Relaxed structures: I-4 ZnGa2Te4(001) on Fd-3m Si(100)

4 cells of ZnGa2Te4(001) on 9 of Si(100), with [100] along [011]; the film is strained by −3.6% and −3.6% in the plane and +3.4% along its normal. The learned potential PET-MAD placed the film on the substrate, for up to three pairs of terminations. DFT then relaxed up to 6 Å on each side of the interface, with the rest of the substrate held and the rest of the film rigid, and the same atoms of each slab alone.

The interface (32 Ga, 18 H, 153 Si, 64 Te and 16 Zn atoms), relaxed in r2SCAN+rVV10:
283
Lattice="11.5209 0 0 0 11.5209 0 0 0 61.44" pbc="T T F"
H 1.923 1.66 6.546
H 5.763 1.66 6.546
H 9.603 1.66 6.546
H 1.923 5.5 6.546
H 5.763 5.5 6.546
H 9.603 5.5 6.546
H 1.923 9.34 6.546
H 5.763 9.34 6.546
H 9.603 9.34 6.546
H 1.915 3.691 7.696
H 5.755 3.691 7.696
H 9.595 3.691 7.696
H 1.915 7.531 7.696
H 5.755 7.531 7.696
H 9.595 7.531 7.696
H 1.915 11.371 7.696
H 5.755 11.371 7.696
H 9.595 11.371 7.696
Si 1.92 2.223 7.92
Si 5.76 2.223 7.92
Si 9.6 2.223 7.92
Si 1.92 6.063 7.92
Si 5.76 6.063 7.92
Si 9.6 6.063 7.92
Si 1.92 9.904 7.92
Si 5.76 9.904 7.92
Si 9.6 9.904 7.92
Si 3.839 1.896 9.211
Si 7.679 1.896 9.211
Si 11.52 1.896 9.211
Si 3.839 5.736 9.211
Si 7.679 5.736 9.211
Si 11.52 5.736 9.211
Si 3.839 9.576 9.211
Si 7.679 9.576 9.211
Si 11.52 9.576 9.211
Si 0 3.818 10.567
Si 3.841 3.818 10.567
Si 7.681 3.818 10.567
Si 0 7.658 10.567
Si 3.841 7.658 10.567
Si 7.681 7.658 10.567
Si 0 11.498 10.567
Si 3.841 11.498 10.567
Si 7.681 11.498 10.567
Si 1.92 0.002 11.923
Si 5.76 0.002 11.923
Si 9.6 0.002 11.923
Si 1.92 3.842 11.923
Si 5.76 3.842 11.923
Si 9.6 3.842 11.923
Si 1.92 7.683 11.923
Si 5.76 7.683 11.923
Si 9.6 7.683 11.923
Si 1.92 1.92 13.278
Si 5.76 1.92 13.278
Si 9.601 1.92 13.278
Si 1.92 5.76 13.278
Si 5.76 5.76 13.278
Si 9.601 5.76 13.278
Si 1.92 9.601 13.278
Si 5.76 9.601 13.278
Si 9.601 9.601 13.278
Si 0 1.92 14.636
Si 3.84 1.92 14.636
Si 7.681 1.92 14.636
Si 0 5.76 14.636
Si 3.84 5.76 14.636
Si 7.681 5.76 14.636
Si 0 9.601 14.636
Si 3.84 9.601 14.636
Si 7.681 9.601 14.636
Si 0 0 15.993
Si 3.84 0 15.993
Si 7.681 0 15.993
Si 0 3.84 15.993
Si 3.84 3.84 15.993
Si 7.681 3.84 15.993
Si 0 7.681 15.993
Si 3.84 7.681 15.993
Si 7.681 7.681 15.993
Si 1.92 0 17.351
Si 5.76 0 17.351
Si 9.601 0 17.351
Si 1.92 3.84 17.351
Si 5.76 3.84 17.351
Si 9.601 3.84 17.351
Si 1.92 7.681 17.351
Si 5.76 7.681 17.351
Si 9.601 7.681 17.351
Si 1.92 1.92 18.709
Si 5.76 1.92 18.709
Si 9.601 1.92 18.709
Si 1.92 5.76 18.709
Si 5.76 5.76 18.709
Si 9.601 5.76 18.709
Si 1.92 9.601 18.709
Si 5.76 9.601 18.709
Si 9.601 9.601 18.709
Si 0 1.92 20.067
Si 3.84 1.92 20.067
Si 7.681 1.92 20.067
Si 0 5.76 20.067
Si 3.84 5.76 20.067
Si 7.681 5.76 20.067
Si 0 9.601 20.067
Si 3.84 9.601 20.067
Si 7.681 9.601 20.067
Si 0 0 21.424
Si 3.84 0 21.424
Si 7.681 0 21.424
Si 0 3.84 21.424
Si 3.84 3.84 21.424
Si 7.681 3.84 21.424
Si 0 7.681 21.424
Si 3.84 7.681 21.424
Si 7.681 7.681 21.424
Si 1.92 0 22.782
Si 5.76 0 22.782
Si 9.601 0 22.782
Si 1.92 3.84 22.782
Si 5.76 3.84 22.782
Si 9.601 3.84 22.782
Si 1.92 7.681 22.782
Si 5.76 7.681 22.782
Si 9.601 7.681 22.782
Si 1.92 1.92 24.14
Si 5.76 1.92 24.14
Si 9.601 1.92 24.14
Si 1.92 5.76 24.14
Si 5.76 5.76 24.14
Si 9.601 5.76 24.14
Si 1.92 9.601 24.14
Si 5.76 9.601 24.14
Si 9.601 9.601 24.14
Si 11.504 1.889 25.439
Si 11.499 5.702 25.425
Si 7.702 1.89 25.525
Si 3.842 1.956 25.502
Si 3.865 5.78 25.513
Si 7.676 5.82 25.519
Si 7.677 9.54 25.535
Si 0.004 9.648 25.494
Si 3.853 9.597 25.545
Si 11.499 7.636 26.678
Si 11.441 3.782 26.754
Si 7.7 3.872 26.803
Si 3.857 0.043 26.863
Si 0.003 0.067 26.892
Si 3.82 3.877 26.878
Si 7.753 11.446 26.9
Si 3.885 7.664 26.954
Si 7.672 7.679 27.032
Si 1.8 3.833 28.108
Si 1.826 7.607 28.101
Si 5.804 0.055 28.214
Si 1.945 0.161 28.212
Si 5.818 3.889 28.205
Si 9.59 3.897 28.187
Si 9.748 7.614 28.203
Si 9.642 11.495 28.381
Si 5.741 7.669 28.496
Si 1.434 9.591 29.209
Si 0.999 5.716 29.292
Si 6.456 1.972 29.444
Si 8.939 1.999 29.451
Si 10.538 9.48 29.479
Si 10.135 5.733 29.571
Si 1.775 2.097 29.662
Si 5.482 9.806 29.69
Si 5.478 5.592 29.801
Ga 3.614 3.613 30.407
Ga 3.272 9.601 30.738
Te 7.62 5.199 31.411
Te 7.363 10.251 31.537
Te 10.255 1.788 31.657
Te 5.217 1.996 31.846
Te 1.711 5.038 31.809
Te 10.672 8.153 31.755
Te 4.436 7.688 32.12
Te 1.773 11.343 32.052
Zn 8.72 6.947 33.121
Ga 11.401 3.685 33.18
Zn 8.561 0.695 33.301
Ga 6.25 3.955 33.344
Ga 5.836 9.401 33.46
Ga 0.352 9.684 33.477
Zn 3.145 1.095 33.744
Zn 2.89 6.457 33.723
Te 10.031 5.248 34.788
Te 1.527 2.653 35.04
Te 10.116 10.815 35.026
Te 7.571 2.354 35.051
Te 4.457 4.892 35.098
Te 7.479 8.206 35.072
Te 4.366 10.833 35.116
Te 1.733 8.213 35.176
Ga 0.137 0.877 36.469
Ga 5.898 0.877 36.469
Ga 0.137 6.637 36.469
Ga 5.898 6.637 36.469
Te 4.336 2.434 37.897
Te 10.096 2.434 37.897
Te 1.697 5.076 37.899
Te 7.458 5.076 37.899
Te 4.336 8.194 37.897
Te 10.096 8.194 37.897
Te 1.697 10.837 37.899
Te 7.458 10.837 37.899
Ga 3.015 0.878 39.527
Ga 8.775 0.878 39.527
Zn 0.132 3.759 39.527
Zn 5.892 3.759 39.527
Ga 3.015 6.638 39.527
Ga 8.775 6.638 39.527
Zn 0.132 9.519 39.527
Zn 5.892 9.519 39.527
Te 1.456 2.198 41.156
Te 7.216 2.198 41.156
Te 4.577 5.322 41.161
Te 10.337 5.322 41.161
Te 1.456 7.958 41.156
Te 7.216 7.958 41.156
Te 4.577 11.083 41.161
Te 10.337 11.083 41.161
Ga 3.018 3.757 42.582
Ga 8.778 3.757 42.582
Ga 3.018 9.518 42.582
Ga 8.778 9.518 42.582
Te 4.577 2.196 44.012
Te 10.338 2.196 44.012
Te 1.455 5.314 44.01
Te 7.216 5.314 44.01
Te 4.577 7.957 44.012
Te 10.338 7.957 44.012
Te 1.455 11.075 44.01
Te 7.216 11.075 44.01
Zn 3.012 0.878 45.64
Zn 8.772 0.878 45.64
Ga 0.135 3.758 45.639
Ga 5.895 3.758 45.639
Zn 3.012 6.639 45.64
Zn 8.772 6.639 45.64
Ga 0.135 9.519 45.639
Ga 5.895 9.519 45.639
Te 1.697 2.442 47.273
Te 7.457 2.442 47.273
Te 4.336 5.078 47.268
Te 10.097 5.078 47.268
Te 1.697 8.203 47.273
Te 7.457 8.203 47.273
Te 4.336 10.838 47.268
Te 10.097 10.838 47.268
Ga 0.137 0.877 48.695
Ga 5.898 0.877 48.695
Ga 0.137 6.637 48.695
Ga 5.898 6.637 48.695
Te 1.71 5.083 50.043
Te 1.71 10.843 50.043
Te 4.317 2.378 50.108
Te 10.102 2.48 50.119
Te 4.317 8.139 50.108
Te 10.102 8.24 50.119
Te 7.407 5.109 50.263
Te 7.407 10.869 50.263
Ga 2.986 0.827 51.736
Zn 0.124 3.836 51.727
Ga 2.986 6.587 51.736
Zn 0.124 9.597 51.727
Ga 8.827 0.958 51.833
Zn 5.844 3.647 51.812
Ga 8.827 6.718 51.833
Zn 5.844 9.407 51.812
Te 1.911 2.651 53.375
Te 3.91 4.703 53.413
Te 10.551 5.511 53.39
Te 1.911 8.411 53.375
Te 3.91 10.463 53.413
Te 10.551 11.271 53.39
Te 7.237 2.21 53.484
Te 7.237 7.971 53.484
Ga 8.156 4.689 54.897
Ga 8.156 10.449 54.897

The strained slab of I-4 ZnGa2Te4(001) alone (32 Ga, 64 Te and 16 Zn atoms), relaxed in r2SCAN+rVV10:
112
Lattice="11.5209 0 0 0 11.5209 0 0 0 38.4" pbc="T T F"
Ga 3.788 4.75 7.027
Ga 3.792 10.512 7.029
Te 4.611 2.211 8.273
Te 1.3 5.448 8.305
Te 4.612 7.97 8.273
Te 1.301 11.208 8.305
Te 9.834 2.686 8.378
Te 7.846 4.737 8.351
Te 9.835 8.446 8.378
Te 7.846 10.496 8.351
Zn 2.987 0.931 9.893
Zn 2.987 6.691 9.893
Zn 8.805 0.845 10.019
Ga 5.975 3.635 9.956
Ga 0.13 3.866 9.982
Zn 8.805 6.606 10.019
Ga 5.975 9.395 9.956
Ga 0.13 9.626 9.983
Te 4.417 5.095 11.494
Te 4.417 10.856 11.493
Te 1.675 2.474 11.579
Te 1.676 8.235 11.579
Te 7.492 2.392 11.661
Te 10.105 5.094 11.691
Te 7.492 8.153 11.661
Te 10.105 10.854 11.691
Ga 0.153 0.878 13.043
Ga 5.914 0.878 13.043
Ga 0.153 6.638 13.043
Ga 5.914 6.638 13.043
Te 4.351 2.435 14.471
Te 10.112 2.435 14.471
Te 1.713 5.077 14.473
Te 7.473 5.077 14.473
Te 4.351 8.195 14.471
Te 10.112 8.195 14.471
Te 1.713 10.838 14.473
Te 7.473 10.838 14.473
Ga 3.03 0.879 16.101
Ga 8.791 0.879 16.101
Zn 0.147 3.76 16.102
Zn 5.908 3.76 16.102
Ga 3.03 6.639 16.101
Ga 8.791 6.639 16.101
Zn 0.147 9.52 16.102
Zn 5.908 9.52 16.102
Te 1.472 2.199 17.73
Te 7.232 2.199 17.73
Te 4.593 5.323 17.735
Te 10.353 5.323 17.735
Te 1.472 7.959 17.73
Te 7.232 7.959 17.73
Te 4.593 11.084 17.735
Te 10.353 11.084 17.735
Ga 3.033 3.758 19.156
Ga 8.794 3.758 19.156
Ga 3.033 9.519 19.156
Ga 8.794 9.519 19.156
Te 4.593 2.197 20.586
Te 10.354 2.197 20.586
Te 1.471 5.315 20.584
Te 7.232 5.315 20.584
Te 4.593 7.958 20.586
Te 10.354 7.958 20.586
Te 1.471 11.076 20.584
Te 7.232 11.076 20.584
Zn 3.027 0.879 22.214
Zn 8.788 0.879 22.214
Ga 0.15 3.759 22.214
Ga 5.911 3.759 22.214
Zn 3.027 6.64 22.214
Zn 8.788 6.64 22.214
Ga 0.15 9.52 22.214
Ga 5.911 9.52 22.214
Te 1.712 2.443 23.848
Te 7.473 2.443 23.848
Te 4.352 5.079 23.843
Te 10.112 5.079 23.843
Te 1.712 8.204 23.848
Te 7.473 8.204 23.848
Te 4.352 10.839 23.843
Te 10.112 10.839 23.843
Ga 0.153 0.878 25.269
Ga 5.914 0.878 25.269
Ga 0.153 6.638 25.269
Ga 5.914 6.638 25.269
Te 1.725 5.084 26.618
Te 1.725 10.844 26.618
Te 4.333 2.379 26.682
Te 10.118 2.481 26.694
Te 4.333 8.14 26.682
Te 10.118 8.241 26.694
Te 7.423 5.11 26.837
Te 7.423 10.87 26.837
Ga 3.001 0.828 28.31
Zn 0.139 3.837 28.301
Ga 3.001 6.588 28.31
Zn 0.139 9.598 28.301
Ga 8.842 0.959 28.407
Zn 5.86 3.648 28.386
Ga 8.842 6.719 28.407
Zn 5.86 9.408 28.386
Te 1.927 2.652 29.949
Te 1.927 8.412 29.949
Te 3.926 4.704 29.987
Te 10.567 5.512 29.964
Te 3.926 10.464 29.987
Te 10.567 11.272 29.964
Te 7.252 2.211 30.059
Te 7.252 7.972 30.059
Ga 8.172 4.69 31.471
Ga 8.172 10.45 31.471
